Relaxed surfaces of GaInO4H2 (P21/m)

Miller indices refer to the conventional cell with roughly a = 10.2 Å, b = 3.1 Å, c = 4.6 Å, beta = 90.5°. A slab's termination, or an adsorbate's site, needn't be the most stable one. Unless it was free, the lattice is the bulk crystal's, which may come from another functional.

A (100) slab (4 Ga, 8 H, 4 In and 16 O atoms), relaxed in r2SCAN+rVV10:
32
Lattice="3.1225 0 0 0 4.6385 0 0 0 33.2879" pbc="T T F"
O 0.781 1.543 7.021
H 0.781 0.612 7.332
In 2.342 2.498 8.097
O 0.781 3.85 8.542
O 2.342 1.277 9.819
Ga 0.781 0.167 10.205
H 2.342 2.638 10.729
O 2.342 3.604 10.992
O 0.781 0.664 12.139
H 0.781 1.623 12.422
Ga 2.342 4.108 12.923
O 0.781 3.005 13.35
O 2.342 0.48 14.554
In 0.781 1.775 15.092
H 2.342 3.903 15.623
O 2.342 2.991 16.045
O 0.781 1.103 17.243
H 0.781 0.192 17.665
In 2.342 2.32 18.196
O 0.781 3.615 18.734
O 2.342 1.089 19.938
Ga 0.781 4.625 20.365
H 2.342 2.471 20.866
O 2.342 3.43 21.148
O 0.781 0.491 22.296
H 0.781 1.457 22.558
Ga 2.342 3.928 23.083
O 0.781 2.818 23.469
O 2.342 0.245 24.746
In 0.781 1.596 25.191
H 2.342 3.483 25.956
O 2.342 2.552 26.267

A (100) slab (4 Ga, 8 H, 4 In and 16 O atoms), relaxed in r2SCAN+rVV10:
32
Lattice="3.1225 0 0 0 4.6385 0 0 0 33.3603" pbc="T T F"
O 0.781 0.608 7.042
H 0.781 1.581 7.139
Ga 2.342 4.359 7.938
O 0.781 3.155 8.257
O 2.342 0.679 9.56
In 0.781 1.996 10.035
H 2.342 4.113 10.617
O 2.342 3.189 11.009
O 0.781 1.296 12.195
H 0.781 0.384 12.613
In 2.342 2.502 13.159
O 0.781 3.798 13.695
O 2.342 1.269 14.896
Ga 0.781 0.169 15.324
H 2.342 2.646 15.828
O 2.342 3.605 16.111
O 0.781 0.671 17.25
H 0.781 1.63 17.533
Ga 2.342 4.107 18.037
O 0.781 3.007 18.464
O 2.342 0.478 19.666
In 0.781 1.774 20.201
H 2.342 3.892 20.747
O 2.342 2.98 21.165
O 0.781 1.087 22.351
H 0.781 0.163 22.744
In 2.342 2.28 23.326
O 0.781 3.597 23.801
O 2.342 1.121 25.103
Ga 0.781 4.556 25.422
H 2.342 2.695 26.221
O 2.342 3.668 26.318

A (011) slab (8 Ga, 16 H, 8 In and 32 O atoms), relaxed in r2SCAN+rVV10:
64
Lattice="5.5916 0 0 -0.1504 10.08 0 0 0 24.4036" pbc="T T F"
O 2.756 7.091 7.27
O 5.218 8.245 7.42
H 0.273 8.923 7.744
O 1.209 4.374 7.767
H 3.76 6.074 7.818
In 0.881 6.554 7.804
O 3.97 0.476 8.07
H 2.04 4.007 8.13
Ga 3.421 8.629 8.067
O 4.526 5.589 8.332
H 4.833 0.734 8.459
O 1.661 9.438 8.625
In 5.183 3.494 8.762
Ga 2.386 1.13 9.046
O 3.214 2.866 9.208
O 0.57 1.75 9.424
O 0.98 6.956 9.889
O 3.576 8.234 9.942
In 4.614 6.472 10.411
Ga 1.733 8.632 10.448
H 1.971 5.989 10.545
H 4.717 9.139 10.583
O 5.196 4.357 10.739
O 2.395 0.527 10.912
O 2.741 5.555 11.051
O -0.052 9.443 11.08
In 3.274 3.448 11.304
H 0.352 3.927 11.283
H 3.201 0.837 11.445
Ga 0.51 1.294 11.373
O 1.342 2.937 11.928
O 4.342 1.741 12.026
O 1.821 8.183 12.377
O 4.821 6.987 12.475
Ga 0.061 8.63 13.031
H 2.962 9.087 12.959
H 0.218 5.997 13.12
In 2.888 6.476 13.099
O 0.623 0.48 13.324
O 3.422 4.369 13.353
O 3.767 9.397 13.491
O 0.967 5.567 13.665
H 1.446 0.785 13.82
H 4.191 3.934 13.858
Ga 4.43 1.292 13.956
In 1.549 3.452 13.992
O 2.587 1.69 14.461
O 5.182 2.968 14.515
O 0.001 8.174 14.98
O 2.949 7.058 15.196
Ga 3.776 8.794 15.358
In 0.98 6.43 15.642
O 4.501 0.486 15.779
H 1.33 9.19 15.945
O 1.636 4.335 16.071
Ga 2.742 1.295 16.337
H 4.122 5.917 16.273
O 2.192 9.448 16.333
In 5.282 3.37 16.6
H 2.402 3.849 16.586
O 4.953 5.55 16.637
H 0.298 1.001 16.66
O 0.944 1.679 16.983
O 3.407 2.833 17.133

A (100) slab (6 Ga, 12 H, 6 In and 24 O atoms), relaxed in r2SCAN+rVV10 with the first 18 atoms held:
48
Lattice="3.1225 0 0 0 4.6385 0 0 0 43.3674" pbc="T T F"
O 2.342 2.977 16.038
O 0.781 1.118 17.249
H 0.781 0.21 17.661
In 2.342 2.334 18.188
O 0.781 3.618 18.714
O 2.342 1.095 19.911
Ga 0.781 0 20.333
H 2.342 2.478 20.836
O 2.342 3.43 21.114
O 0.781 0.483 22.253
H 0.781 1.436 22.531
Ga 2.342 3.913 23.035
O 0.781 2.819 23.457
O 2.342 0.295 24.653
In 0.781 1.579 25.18
H 2.342 3.703 25.706
O 2.342 2.796 26.118
O 0.781 0.937 27.329
O 0.781 1.529 7.022
H 0.781 0.597 7.333
In 2.342 2.484 8.097
O 0.781 3.837 8.541
O 2.342 1.263 9.819
Ga 0.781 0.153 10.204
H 2.342 2.624 10.728
O 2.342 3.59 10.99
O 0.781 0.65 12.139
H 0.781 1.609 12.422
Ga 2.342 4.094 12.922
O 0.781 2.99 13.348
O 2.342 0.465 14.554
In 0.781 1.76 15.091
H 2.342 3.888 15.614
H 0.781 0.026 27.754
In 2.342 2.153 28.276
O 0.781 3.449 28.814
O 2.342 0.924 30.02
Ga 0.781 4.459 30.445
H 2.342 2.304 30.945
O 2.342 3.264 31.228
O 0.781 0.323 32.377
H 0.781 1.29 32.639
Ga 2.342 3.761 33.163
O 0.781 2.65 33.548
O 2.342 0.077 34.826
In 0.781 1.429 35.27
H 2.342 3.316 36.035
O 2.342 2.385 36.346
